Relaxed point defects in ScY2Ga3O9 (P63cm)

Each is one defect in a periodic cell, named by the atoms that it adds and removes. Nearby atoms may have rearranged, and its site needn't be the most stable one. Unless it was free, the lattice is the bulk crystal's, which may come from another functional.

One O vacancy (Ga18O53Sc6Y12, charge +2), loosely relaxed in r2SCAN:
89
Lattice="8.9238 5.1522 0 0 10.3043 0 0 0 11.5392" pbc="T T T"
Sc 0.001 0 0.005
Y 2.984 1.724 0.415
Y 0 3.446 0.415
Y 5.939 3.432 0.413
Y 0.003 6.86 0.413
Y 5.941 6.875 0.414
Y 2.983 8.583 0.413
O 5.083 8.804 1.225
O 7.682 10.306 1.226
O 5.085 11.806 1.225
O 2.095 3.629 1.252
O 4.736 5.153 1.253
O 2.096 6.677 1.252
O 8.075 6.625 1.359
O 1.701 10.305 1.359
O 8.074 13.984 1.357
O 5.899 6.913 2.935
O 3.039 8.564 2.934
O 8.911 8.653 2.935
O 3.039 12.042 2.935
O 8.911 11.955 2.934
O 5.899 13.694 2.935
Ga 2.008 3.477 3.127
Ga 4.909 5.152 3.128
Ga 2.008 6.827 3.127
Ga 7.8 7.098 3.114
Ga 4.984 8.63 3.122
Ga 2.247 10.304 3.114
Ga 7.882 10.305 3.123
Ga 4.984 11.978 3.122
Ga 7.802 13.512 3.113
O 2.975 5.152 3.432
O 5.949 10.304 3.432
O 7.995 6.763 4.891
O 1.86 10.305 4.891
O 7.995 13.847 4.89
O 1.944 3.367 4.998
O 5.037 5.153 4.999
O 1.944 6.939 4.998
O 4.927 8.536 5.017
O 7.992 10.307 5.017
O 4.93 12.074 5.017
Sc 2.975 5.153 5.738
Sc 5.95 10.304 5.763
Sc 0 -0.001 5.959
Y 2.978 1.735 6.187
Y 0.013 3.445 6.187
Y 5.934 3.443 6.188
Y 0.016 6.861 6.188
Y 5.936 6.862 6.188
Y 2.975 8.57 6.189
O 0.887 1.535 7.029
O 3.852 3.634 6.995
O 1.221 5.153 6.995
O 7.153 5.152 7.03
O 3.853 6.673 6.995
O 0.886 8.77 7.031
O 6.842 8.759 6.99
O 4.165 10.305 6.99
O 6.843 11.851 6.99
O 2.971 1.731 8.707
O 0.013 3.439 8.707
O 5.943 3.447 8.707
O 0.013 6.87 8.707
O 5.943 6.862 8.707
O 2.971 8.578 8.707
Ga 0.982 1.702 8.931
Ga 3.95 3.466 8.9
Ga 1.027 5.154 8.9
Ga 6.962 5.154 8.932
Ga 3.951 6.842 8.9
Ga 0.982 8.606 8.932
Ga 6.932 8.606 8.894
Ga 3.987 10.306 8.893
Ga 6.932 12.007 8.894
O 0.001 0.002 9.188
O 2.976 5.155 9.19
O 5.951 10.307 9.178
O 1.013 1.754 10.82
O 3.997 3.381 10.793
O 0.93 5.152 10.793
O 6.901 5.153 10.822
O 3.998 6.925 10.793
O 6.988 8.507 10.778
O 1.012 8.552 10.821
O 3.874 10.305 10.777
O 6.988 12.103 10.778
Sc 2.976 5.153 11.528
Sc 5.95 10.305 11.506

One Y vacancy (Ga18O54Sc6Y11, charge -3), loosely relaxed in r2SCAN:
89
Lattice="8.9238 5.1522 0 0 10.3043 0 0 0 11.5392" pbc="T T T"
Y 2.845 1.786 0.445
Y 5.947 3.439 0.446
Y 0.007 6.725 0.444
Y 6.075 6.949 0.446
Y 2.975 8.591 0.396
O 4.785 5.203 1.248
O 5.004 11.852 1.247
O 8.059 13.867 1.247
O 2.251 3.708 1.311
O 8.036 6.508 1.309
O 2.127 6.693 1.27
O 5.041 8.802 1.27
O 1.756 10.272 1.27
O 7.563 10.403 1.311
O 2.931 1.696 2.984
O 5.949 3.436 2.955
O 0.04 6.843 2.984
O 5.952 6.92 2.985
O 2.974 8.587 2.983
Ga 1.964 3.492 3.109
Ga 4.939 5.186 3.116
Ga 2.006 6.854 3.149
Ga 7.991 6.86 3.108
Ga 4.959 8.619 3.149
Ga 1.957 10.293 3.149
Ga 7.893 10.261 3.108
Ga 4.94 11.992 3.115
Ga 7.969 13.741 3.115
O 0 3.436 3.175
O 2.994 5.199 3.479
O 0.029 10.266 3.478
O 5.899 10.301 3.479
O 2 3.392 5.019
O 5.046 5.167 5.008
O 1.949 6.948 5.047
O 7.886 6.879 5.018
O 4.908 8.522 5.046
O 2.066 10.298 5.046
O 7.962 10.344 5.018
O 4.904 12.096 5.008
O 7.897 13.659 5.008
Sc 2.989 5.162 5.748
Sc 5.935 10.316 5.748
Sc 8.923 15.443 5.748
Y 8.922 8.589 6.095
Y 2.975 1.726 6.199
Y 5.948 3.438 6.167
Y 5.958 6.87 6.199
Y 2.973 8.59 6.23
Y 8.92 12.019 6.2
O 0.863 1.524 6.993
O 3.87 3.647 6.987
O 1.226 5.139 6.994
O 7.17 5.131 6.986
O 3.854 6.672 7.011
O 0.874 8.788 7.011
O 6.836 8.8 6.994
O 4.197 10.308 7.011
O 6.807 11.837 6.986
O 2.991 1.74 8.637
O 0.002 3.438 8.648
O 5.959 6.851 8.637
O 8.901 12.03 8.637
O 5.95 3.438 8.667
O 2.975 8.592 8.695
Ga 0.948 1.693 8.895
Ga 3.965 3.457 8.893
Ga 1.037 5.132 8.897
Ga 6.957 5.146 8.892
Ga 3.973 6.834 8.916
Ga 0.954 8.605 8.916
Ga 6.94 8.641 8.896
Ga 3.998 10.334 8.915
Ga 6.926 12.015 8.892
O 3.032 5.134 9.138
O 5.941 10.369 9.138
O 8.875 15.422 9.138
O 1.095 1.61 10.711
O 1.035 5.297 10.713
O 6.794 8.555 10.712
O 4.01 3.364 10.769
O 6.855 5.152 10.768
O 4.025 6.929 10.781
O 1.01 8.511 10.781
O 3.889 10.328 10.78
O 6.981 12.101 10.768
Sc 0.003 0.044 11.537
Sc 2.938 5.138 11.537
Sc 5.983 10.283 11.537

One Y vacancy (Ga18O54Sc6Y11, charge -2, atomic moments summing to 0.8 μB), loosely relaxed in r2SCAN:
89
Lattice="8.9238 5.1522 0 0 10.3043 0 0 0 11.5392" pbc="T T T"
Y 2.861 1.777 0.439
Y 5.947 3.438 0.442
Y 0.007 6.743 0.437
Y 6.06 6.939 0.44
Y 2.974 8.59 0.404
O 4.772 5.196 1.247
O 5.016 11.845 1.248
O 8.059 13.881 1.247
O 2.226 3.715 1.3
O 8.055 6.526 1.297
O 2.124 6.69 1.265
O 5.044 8.801 1.265
O 1.755 10.275 1.266
O 7.569 10.378 1.298
O 2.933 1.712 2.966
O 5.948 3.437 2.951
O 0.024 6.836 2.964
O 5.965 6.908 2.965
O 2.974 8.586 2.978
O 0 3.435 3.118
Ga 1.968 3.489 3.119
Ga 4.941 5.179 3.118
Ga 2.005 6.849 3.144
Ga 7.986 6.856 3.118
Ga 4.964 8.618 3.143
Ga 1.954 10.296 3.144
Ga 7.893 10.265 3.118
Ga 4.945 11.998 3.118
Ga 7.961 13.742 3.118
O 2.991 5.184 3.468
O 0.018 10.273 3.468
O 5.912 10.305 3.468
O 1.979 3.389 5.021
O 5.044 5.169 5.008
O 1.946 6.94 5.037
O 7.894 6.898 5.019
O 4.917 8.523 5.036
O 2.06 10.304 5.037
O 7.975 10.327 5.02
O 4.903 12.093 5.008
O 7.9 13.659 5.008
Sc -0.001 10.292 5.749
Sc 5.937 10.315 5.749
Sc 2.988 5.161 5.75
Y 8.922 8.589 6.133
Y 2.973 1.725 6.202
Y 5.948 3.438 6.17
Y 5.959 6.873 6.201
Y 2.974 8.59 6.216
Y 8.921 12.017 6.202
O 0.862 1.521 7.001
O 3.865 3.646 6.991
O 1.23 5.14 7.002
O 7.172 5.137 6.991
O 3.855 6.674 7.011
O 0.874 8.786 7.011
O 6.833 8.803 7.001
O 4.195 10.308 7.01
O 6.811 11.833 6.992
O 2.981 1.739 8.653
O 0.002 3.439 8.667
O 5.949 3.439 8.675
O 5.962 6.862 8.656
O 2.975 8.592 8.694
O 8.907 12.022 8.655
Ga 0.948 1.694 8.897
Ga 3.962 3.461 8.894
Ga 1.038 5.132 8.899
Ga 6.96 5.148 8.894
Ga 3.971 6.843 8.912
Ga 0.962 8.603 8.912
Ga 6.942 8.643 8.897
Ga 3.991 10.329 8.911
Ga 6.925 12.012 8.894
O 3.024 5.144 9.151
O 5.939 10.358 9.153
O 8.886 15.426 9.152
O 1.085 1.619 10.726
O 1.031 5.282 10.729
O 6.812 8.559 10.728
O 4.006 3.369 10.772
O 6.86 5.152 10.773
O 4.029 6.933 10.781
O 1.012 8.505 10.78
O 3.883 10.329 10.78
O 6.977 12.095 10.773
Sc 0.007 0.019 11.526
Sc 2.957 5.153 11.526
Sc 5.959 10.293 11.526

One Sc vacancy (Ga18O54Sc5Y12, charge -3), loosely relaxed in r2SCAN:
89
Lattice="8.9238 5.1522 0 0 10.3043 0 0 0 11.5392" pbc="T T T"
Y 2.923 1.701 0.41
Y 0.012 3.379 0.409
Y 5.991 3.473 0.411
Y 5.992 6.83 0.411
Y 0.012 6.924 0.411
Y 2.92 8.605 0.41
O 5.071 8.783 1.243
O 7.708 10.303 1.243
O 5.071 11.827 1.244
O 2.11 3.655 1.274
O 4.702 5.152 1.274
O 2.111 6.648 1.274
O 7.959 6.826 1.326
O 1.934 10.305 1.327
O 7.958 13.781 1.326
O 2.986 1.768 3.013
O 5.898 3.449 3.013
O 0.039 3.468 3.013
O 0.04 6.83 3.013
O 5.897 6.852 3.012
O 2.987 8.532 3.011
Ga 7.942 6.85 3.143
Ga 4.961 8.592 3.122
Ga 1.962 10.303 3.144
Ga 7.926 10.303 3.122
Ga 4.961 12.016 3.123
Ga 7.942 13.755 3.143
Ga 2.006 3.473 3.153
Ga 4.912 5.152 3.153
Ga 2.006 6.829 3.152
O 5.949 10.303 3.431
O 2.974 5.15 3.478
O 0 10.302 3.46
O 7.897 6.931 5.027
O 4.924 8.528 5.018
O 2.054 10.304 5.028
O 8 10.304 5.018
O 4.924 12.08 5.019
O 7.897 13.678 5.028
O 1.953 3.382 5.051
O 5.018 5.153 5.05
O 1.954 6.921 5.05
Sc 5.95 10.304 5.726
Sc 0.001 0.001 5.766
Sc 2.975 5.152 5.774
Y 5.943 3.43 6.201
Y 0 6.863 6.201
Y 5.947 6.874 6.201
Y 2.98 8.585 6.201
Y 8.921 8.592 6.201
Y 2.982 12.023 6.201
O 0.881 1.523 7.008
O 3.845 3.645 7.014
O 1.235 5.151 7.014
O 7.165 5.151 7.007
O 3.846 6.66 7.013
O 0.879 8.781 7.007
O 6.812 8.809 6.975
O 4.223 10.303 6.974
O 6.813 11.8 6.974
O 5.949 6.925 8.627
O 3.022 8.615 8.627
O 8.879 8.615 8.628
O 3.022 11.996 8.627
O 8.879 11.997 8.627
O 5.951 13.688 8.627
Ga 0.96 1.663 8.923
Ga 3.96 3.448 8.911
Ga 1.006 5.153 8.911
Ga 7.005 5.152 8.922
Ga 3.96 6.859 8.911
Ga 0.961 8.643 8.922
Ga 6.92 8.625 8.879
Ga 4.01 10.305 8.879
Ga 6.92 11.985 8.878
O 0 0.001 9.119
O 2.976 5.154 9.188
O 5.95 10.306 9.169
O 1.199 2.075 10.667
O 6.524 5.153 10.665
O 1.2 8.226 10.666
O 4.006 3.367 10.774
O 0.913 5.152 10.774
O 4.006 6.938 10.775
O 6.967 8.54 10.76
O 3.912 10.304 10.76
O 6.969 12.069 10.759
Sc 2.975 5.152 11.511
Sc 5.95 10.305 11.538

One Sc vacancy (Ga18O54Sc5Y12, charge -2, atomic moments summing to 0.9 μB), loosely relaxed in r2SCAN:
89
Lattice="8.9238 5.1522 0 0 10.3043 0 0 0 11.5392" pbc="T T T"
Y 2.937 1.696 0.419
Y -0.001 3.389 0.421
Y 5.985 3.458 0.423
Y 5.989 6.848 0.428
Y -0.001 6.91 0.427
Y 2.94 8.61 0.429
O 5.074 8.786 1.246
O 7.704 10.304 1.245
O 5.073 11.824 1.244
O 2.107 3.648 1.265
O 4.71 5.153 1.265
O 2.108 6.656 1.265
O 7.96 6.823 1.319
O 1.93 10.306 1.319
O 7.957 13.783 1.317
O 2.985 1.759 3.002
O 5.905 3.446 3.002
O 0.034 3.464 3.003
O 0.033 6.836 3.001
O 5.903 6.855 3.002
O 2.986 8.54 3.001
Ga 2.005 3.47 3.149
Ga 4.914 5.15 3.149
Ga 2.005 6.83 3.149
Ga 7.944 6.85 3.145
Ga 4.965 8.597 3.128
Ga 1.961 10.303 3.146
Ga 7.92 10.302 3.127
Ga 4.964 12.009 3.126
Ga 7.942 13.756 3.145
O 0 10.301 3.447
O 5.95 10.303 3.434
O 2.974 5.15 3.467
O 1.952 3.379 5.045
O 5.021 5.152 5.045
O 1.952 6.924 5.044
O 7.898 6.928 5.026
O 4.924 8.53 5.022
O 2.051 10.304 5.027
O 7.999 10.304 5.021
O 4.925 12.079 5.02
O 7.898 13.679 5.027
Sc 0 -0.001 5.75
Sc 5.95 10.304 5.734
Sc 2.975 5.152 5.769
Y 5.941 3.43 6.195
Y 0.001 6.861 6.195
Y 5.944 6.874 6.195
Y 2.981 8.583 6.196
Y 8.922 8.595 6.195
Y 2.984 12.024 6.196
O 0.874 1.513 7.01
O 3.845 3.643 7.014
O 1.234 5.152 7.014
O 7.177 5.151 7.008
O 3.846 6.66 7.013
O 0.873 8.791 7.007
O 6.817 8.802 6.983
O 4.215 10.303 6.983
O 6.818 11.808 6.984
O 5.949 6.908 8.639
O 3.007 8.606 8.64
O 8.893 8.608 8.641
O 3.008 12.005 8.641
O 8.894 12.006 8.642
O 5.95 13.705 8.642
Ga 0.975 1.689 8.904
Ga 3.957 3.452 8.907
Ga 1.012 5.152 8.907
Ga 6.976 5.154 8.902
Ga 3.957 6.853 8.906
Ga 0.975 8.618 8.901
Ga 6.921 8.623 8.882
Ga 4.008 10.305 8.882
Ga 6.921 11.988 8.882
O 0.001 10.304 9.11
O 2.975 5.153 9.189
O 5.95 10.307 9.17
O 1.162 2.013 10.684
O 6.597 5.155 10.683
O 1.162 8.295 10.685
O 4.005 3.369 10.774
O 0.915 5.154 10.774
O 4.003 6.936 10.773
O 6.967 8.539 10.76
O 3.911 10.302 10.76
O 6.97 12.071 10.761
Sc 2.975 5.151 11.514
Sc 5.95 10.304 11.53

One Ga vacancy (Ga17O54Sc6Y12, charge -3), loosely relaxed in r2SCAN:
89
Lattice="8.9238 5.1522 0 0 10.3043 0 0 0 11.5392" pbc="T T T"
Sc 0.071 10.306 0.024
Y 5.946 3.437 0.422
Y 5.948 6.869 0.424
Y 8.915 8.585 0.436
Y 8.917 12.025 0.435
Y 2.948 8.621 0.571
Y 2.951 11.99 0.572
O 1.728 10.306 1.088
O 2.055 3.699 1.208
O 4.71 5.153 1.234
O 2.056 6.606 1.207
O 8.038 6.684 1.222
O 5.14 8.811 1.222
O 7.696 10.306 1.237
O 5.142 11.8 1.222
O 8.037 13.925 1.222
O 3.16 2.019 2.88
O 0.005 3.441 2.925
O 5.958 3.445 2.92
O 0.006 6.859 2.925
O 5.958 6.857 2.92
O 3.161 8.281 2.878
Ga 2.03 3.479 3.126
Ga 4.946 5.152 3.129
Ga 2.03 6.824 3.125
Ga 7.95 6.824 3.14
Ga 4.981 8.584 3.13
Ga 7.906 10.304 3.13
Ga 4.981 12.025 3.13
Ga 7.95 13.783 3.14
O 3.002 5.151 3.438
O 5.956 10.304 3.435
O 8.628 5.152 3.525
O 1.925 3.416 5.029
O 5.043 5.154 5.02
O 1.927 6.89 5.029
O 7.872 7.03 5.043
O 4.96 8.527 5.034
O 8.004 10.305 5.018
O 4.961 12.082 5.034
O 7.873 13.581 5.043
O 2.002 10.305 5.176
Sc 0.046 10.306 5.651
Sc 5.947 10.305 5.744
Sc 2.979 5.153 5.761
Y 2.938 8.624 6.112
Y 2.939 11.986 6.11
Y 0.002 6.865 6.21
Y 5.962 6.874 6.212
Y 8.922 8.593 6.212
Y 5.959 13.738 6.212
O 0.849 1.551 7.034
O 3.847 3.639 7.018
O 1.245 5.152 7.031
O 7.173 5.152 7.022
O 3.849 6.667 7.018
O 0.847 8.756 7.033
O 6.816 8.808 7.028
O 4.218 10.305 7.01
O 6.817 11.803 7.027
O 5.948 6.885 8.696
O 2.976 8.6 8.677
O 8.909 8.61 8.695
O 2.976 12.013 8.678
O 8.909 12.004 8.695
O 5.947 13.728 8.696
Ga 0.983 1.7 8.903
Ga 3.94 3.443 8.903
Ga 1.014 5.154 8.902
Ga 6.984 5.154 8.901
Ga 3.941 6.865 8.903
Ga 0.983 8.608 8.903
Ga 6.923 8.623 8.902
Ga 3.98 10.306 8.903
Ga 6.923 11.989 8.901
O 2.973 5.155 9.208
O 0.014 10.307 9.218
O 5.943 10.307 9.204
O 1.036 1.841 10.764
O 3.99 3.349 10.784
O 0.891 5.153 10.762
O 6.825 5.153 10.762
O 3.991 6.957 10.784
O 1.035 8.466 10.764
O 6.977 8.518 10.768
O 3.905 10.305 10.788
O 6.977 12.093 10.768
Sc 2.952 5.153 11.508
Sc 5.933 10.305 11.513

One Ga vacancy (Ga17O54Sc6Y12, charge -2, atomic moments summing to 0.9 μB), loosely relaxed in r2SCAN:
89
Lattice="8.9238 5.1522 0 0 10.3043 0 0 0 11.5392" pbc="T T T"
Sc 0.031 10.305 -0.001
Y 5.943 3.435 0.425
Y 5.946 6.872 0.426
Y 8.918 8.586 0.426
Y 8.921 12.025 0.426
Y 2.96 8.603 0.57
Y 2.962 12.006 0.571
O 1.71 10.303 1.121
O 2.054 3.697 1.211
O 4.713 5.154 1.238
O 2.055 6.609 1.212
O 8.045 6.676 1.224
O 5.141 8.81 1.226
O 7.7 10.306 1.235
O 5.141 11.8 1.226
O 8.043 13.933 1.224
O 3.146 1.997 2.887
O 0.004 3.441 2.929
O 5.97 3.446 2.925
O 0.005 6.862 2.931
O 5.97 6.856 2.925
O 3.151 8.302 2.886
Ga 2.025 3.479 3.126
Ga 4.943 5.151 3.131
Ga 2.026 6.823 3.126
Ga 7.962 6.837 3.134
Ga 4.988 8.587 3.131
Ga 7.904 10.304 3.129
Ga 4.985 12.023 3.131
Ga 7.961 13.771 3.133
O 2.996 5.151 3.441
O 5.957 10.305 3.439
O 8.696 5.152 3.519
O 1.923 3.41 5.03
O 5.041 5.154 5.021
O 1.925 6.896 5.029
O 7.875 7.003 5.037
O 4.957 8.528 5.034
O 8.005 10.305 5.02
O 4.957 12.083 5.034
O 7.874 13.609 5.038
O 1.983 10.304 5.128
Sc 8.918 5.154 5.674
Sc 5.946 10.306 5.747
Sc 2.976 5.153 5.754
Y 2.965 1.72 6.131
Y 2.963 8.585 6.133
Y 5.955 6.876 6.212
Y 8.919 8.592 6.209
Y 8.922 12.018 6.207
Y 5.951 13.735 6.212
O 0.866 1.526 7.016
O 3.843 3.639 7.018
O 1.238 5.153 7.026
O 7.171 5.152 7.018
O 3.845 6.666 7.017
O 0.865 8.78 7.016
O 6.816 8.806 7.027
O 4.19 10.305 7.003
O 6.818 11.805 7.026
O 5.945 6.878 8.695
O 2.975 8.595 8.674
O 8.917 8.595 8.69
O 2.975 12.018 8.675
O 8.916 12.019 8.69
O 5.944 13.735 8.696
Ga 0.985 1.695 8.9
Ga 3.942 3.447 8.91
Ga 1.018 5.154 8.898
Ga 6.976 5.154 8.901
Ga 3.944 6.861 8.909
Ga 0.984 8.614 8.899
Ga 6.92 8.621 8.901
Ga 3.973 10.306 8.909
Ga 6.921 11.992 8.901
O 0.006 0.003 9.207
O 2.978 5.155 9.206
O 5.932 10.307 9.203
O 1.043 1.814 10.769
O 3.989 3.349 10.79
O 0.893 5.153 10.757
O 6.838 5.153 10.769
O 3.99 6.957 10.79
O 1.042 8.493 10.769
O 6.978 8.518 10.767
O 3.884 10.305 10.799
O 6.98 12.093 10.767
Sc 2.955 5.153 11.513
Sc 5.935 10.306 11.515

One interstitial O atom (Ga18O55Sc6Y12, charge -2), loosely relaxed in r2SCAN:
91
Lattice="8.9238 5.1522 0 0 10.3043 0 0 0 11.5392" pbc="T T T"
Y 5.952 3.455 0.418
Y 5.954 6.849 0.42
Y 8.918 8.582 0.402
Y 8.921 12.026 0.402
Y 2.991 8.606 0.582
Y 2.993 12.002 0.581
O 2.051 3.713 1.183
O 4.7 5.152 1.22
O 2.052 6.59 1.183
O 8.055 6.666 1.222
O 5.184 8.709 1.187
O 1.636 10.305 1.238
O 7.722 10.305 1.205
O 5.184 11.898 1.187
O 8.054 13.942 1.222
O 3.871 10.304 2.624
O 5.961 3.463 2.938
O 5.962 6.835 2.938
O 8.904 8.597 2.919
O 8.904 12.007 2.921
O 2.821 2.003 2.957
O 2.822 8.298 2.957
Ga 1.927 3.565 3.135
Ga 4.946 5.151 3.117
Ga 1.927 6.737 3.135
Ga 7.933 6.824 3.12
Ga 4.873 8.774 3.089
Ga 2.067 10.304 3.118
Ga 7.956 10.303 3.137
Ga 4.875 11.835 3.089
Ga 7.934 13.782 3.119
O 2.974 5.151 3.434
O -0.001 10.303 3.44
O 6.157 10.302 3.507
O 5.006 5.152 5.016
O 7.91 6.945 5.014
O 4.909 8.542 4.981
O 2.043 10.304 5.011
O 4.91 12.065 4.981
O 7.909 13.664 5.014
O 1.902 3.441 5.07
O 1.903 6.862 5.069
O 8.109 10.304 5.068
Sc 0.007 10.304 5.721
Sc 5.977 10.304 5.709
Sc 2.961 5.152 5.765
Y 5.939 6.877 6.144
Y 5.937 13.731 6.145
Y 2.971 1.72 6.152
Y 0.003 3.433 6.231
Y 0.006 6.871 6.229
Y 2.969 8.583 6.153
O 0.882 1.494 7.009
O 3.855 3.627 7.012
O 7.166 5.151 6.984
O 3.857 6.677 7.012
O 0.881 8.809 7.009
O 6.802 8.792 7.002
O 4.2 10.304 6.998
O 6.804 11.816 7.001
O 1.236 5.151 7.058
O 5.95 3.439 8.675
O 5.95 6.867 8.675
O 2.979 8.598 8.667
O 8.919 8.566 8.686
O 2.979 12.014 8.667
O 8.919 12.045 8.686
Ga 0.995 1.683 8.901
Ga 3.953 3.445 8.905
Ga 1.025 5.153 8.901
Ga 6.973 5.153 8.87
Ga 3.954 6.861 8.905
Ga 0.995 8.623 8.901
Ga 6.916 8.608 8.885
Ga 3.983 10.305 8.91
Ga 6.916 12.002 8.884
O 0.003 0.001 9.187
O 2.995 5.154 9.202
O 5.935 10.306 9.197
O 0.883 5.152 10.737
O 6.873 5.152 10.743
O 6.986 8.511 10.745
O 6.988 12.097 10.745
O 1.07 1.776 10.777
O 3.988 3.334 10.779
O 3.989 6.971 10.779
O 1.069 8.529 10.777
O 3.879 10.304 10.813
Sc 2.954 5.152 11.501
Sc 0.019 10.305 11.508
Sc 5.955 10.305 11.525

One interstitial O atom (Ga18O55Sc6Y12, charge -1, atomic moments summing to 0.9 μB), loosely relaxed in r2SCAN:
91
Lattice="8.9238 5.1522 0 0 10.3043 0 0 0 11.5392" pbc="T T T"
Y 5.943 3.442 0.419
Y 5.948 6.855 0.415
Y 8.919 8.587 0.399
Y 8.922 12.023 0.398
Y 2.979 8.601 0.53
Y 2.975 12.012 0.529
O 2.057 3.699 1.199
O 4.709 5.151 1.229
O 2.059 6.609 1.202
O 8.045 6.671 1.227
O 5.161 8.741 1.209
O 1.623 10.306 1.241
O 7.719 10.306 1.211
O 5.149 11.855 1.216
O 8.042 13.936 1.228
O 3.775 10.287 2.641
O 2.913 1.968 2.918
O 5.954 3.439 2.941
O 5.957 6.855 2.94
O 2.922 8.335 2.915
O 8.918 8.597 2.918
O 8.918 12.01 2.92
Ga 1.953 3.549 3.125
Ga 4.939 5.15 3.12
Ga 1.952 6.755 3.125
Ga 7.933 6.843 3.121
Ga 4.963 8.705 3.107
Ga 1.957 10.317 3.122
Ga 7.956 10.304 3.134
Ga 4.95 11.898 3.112
Ga 7.932 13.764 3.121
O 2.977 5.152 3.433
O 8.895 5.151 3.442
O 6.124 10.305 3.482
O 1.919 3.411 5.036
O 5.019 5.152 5.011
O 1.922 6.897 5.033
O 7.904 6.947 5.012
O 4.918 8.549 4.991
O 2.034 10.305 5
O 4.916 12.056 4.994
O 7.903 13.662 5.012
O 8.094 10.305 5.053
Sc 8.917 5.152 5.738
Sc 5.979 10.304 5.732
Sc 2.971 5.153 5.76
Y 2.973 1.72 6.173
Y 0.007 3.436 6.22
Y 0.01 6.87 6.22
Y 5.943 6.874 6.163
Y 2.972 8.586 6.172
Y 5.94 13.732 6.164
O 0.88 1.497 7.008
O 3.851 3.63 7.007
O 1.245 5.154 7.036
O 7.164 5.15 6.991
O 3.852 6.675 7.006
O 0.88 8.808 7.009
O 6.812 8.791 7.003
O 4.201 10.304 7.003
O 6.814 11.817 7.003
O 5.946 3.434 8.679
O 5.947 6.871 8.68
O 2.978 8.596 8.677
O 8.923 8.576 8.685
O 2.977 12.017 8.677
O 8.921 12.037 8.687
Ga 0.986 1.685 8.899
Ga 3.953 3.448 8.903
Ga 1.029 5.154 8.894
Ga 6.963 5.152 8.88
Ga 3.953 6.858 8.903
Ga 0.986 8.622 8.9
Ga 6.92 8.611 8.887
Ga 3.984 10.305 8.91
Ga 6.919 11.998 8.888
O 2.996 5.154 9.199
O 8.915 5.154 9.191
O 5.937 10.305 9.198
O 0.9 5.154 10.742
O 1.054 1.774 10.776
O 3.986 3.341 10.784
O 6.856 5.146 10.757
O 3.987 6.964 10.783
O 1.055 8.531 10.778
O 6.98 8.515 10.755
O 3.878 10.305 10.809
O 6.977 12.092 10.757
Sc 2.957 5.153 11.5
Sc 8.92 5.152 11.504
Sc 5.959 10.301 11.516

One interstitial Y atom (Ga18O54Sc6Y13, charge +3), loosely relaxed in r2SCAN:
91
Lattice="8.9238 5.1522 0 0 10.3043 0 0 0 11.5392" pbc="T T T"
Sc 2.995 5.151 0.022
Sc 8.871 5.152 0
Y 5.983 3.49 0.438
Y 5.984 6.813 0.438
Y 8.913 8.588 0.48
Y 8.917 12.02 0.479
O 2.153 3.512 1.202
O 2.154 6.79 1.202
O 7.64 10.305 1.239
O 4.728 5.152 1.275
O 8.062 6.659 1.277
O 5.021 8.619 1.273
O 1.832 10.308 1.257
O 5.024 11.988 1.276
O 8.063 13.949 1.276
Y 3.928 10.304 1.83
O 8.915 8.604 2.91
O 8.916 12 2.91
O 5.992 3.512 2.963
O 5.991 6.788 2.964
Ga 2.001 3.458 3.098
Ga 2.002 6.846 3.098
Ga 7.866 10.303 3.127
Ga 4.9 5.151 3.166
Ga 7.947 6.869 3.165
O 3.017 8.634 3.176
Ga 1.699 10.304 3.218
O 3.015 11.972 3.181
Ga 7.948 13.737 3.165
Ga 5.071 8.376 3.281
O 5.799 10.3 3.329
Ga 5.074 12.228 3.278
O 2.96 5.151 3.374
O 8.801 5.151 3.448
O 1.905 3.425 4.977
O 4.988 5.152 5.046
O 1.908 6.882 4.978
O 7.894 6.944 5.041
O 1.918 10.301 5.04
O 7.907 10.305 4.985
O 7.895 13.663 5.041
O 5.016 8.507 5.095
O 5.021 12.099 5.091
Sc 2.932 5.153 5.749
Sc 8.879 5.152 5.815
Sc 5.953 10.304 5.843
Y 2.953 1.728 5.994
Y 2.95 8.576 6.008
Y 8.913 8.604 6.197
Y 8.916 12.005 6.197
Y 5.956 3.45 6.257
Y 5.96 6.853 6.256
O 0.939 1.546 7.005
O 3.801 3.573 6.997
O 1.208 5.152 7.005
O 7.194 5.151 7.03
O 3.804 6.727 6.998
O 0.935 8.76 7.008
O 6.821 8.798 7.033
O 4.084 10.306 7.005
O 6.823 11.81 7.034
O 5.962 3.454 8.686
O 5.962 6.853 8.687
O 8.915 8.599 8.696
O 8.914 12.013 8.698
Ga 3.971 3.528 8.841
Ga 3.972 6.775 8.842
Ga 0.903 1.692 8.854
Ga 1 5.153 8.906
Ga 6.974 5.153 8.913
Ga 0.902 8.615 8.856
Ga 6.943 8.587 8.887
Ga 4.011 10.306 8.871
Ga 6.942 12.023 8.887
O 2.982 8.598 8.982
O 2.98 12.013 8.985
O 2.931 5.153 9.165
O 8.914 5.155 9.163
O 5.929 10.305 9.178
O 0.861 1.789 10.749
O 4.105 3.529 10.724
O 4.106 6.773 10.723
O 0.935 5.151 10.823
O 6.904 5.151 10.791
O 0.862 8.518 10.75
O 6.98 8.522 10.774
O 6.979 12.087 10.775
O 4.014 10.304 10.95
Sc 6.128 10.304 11.348
Y 2.9 1.895 11.362
Y 2.901 8.407 11.363
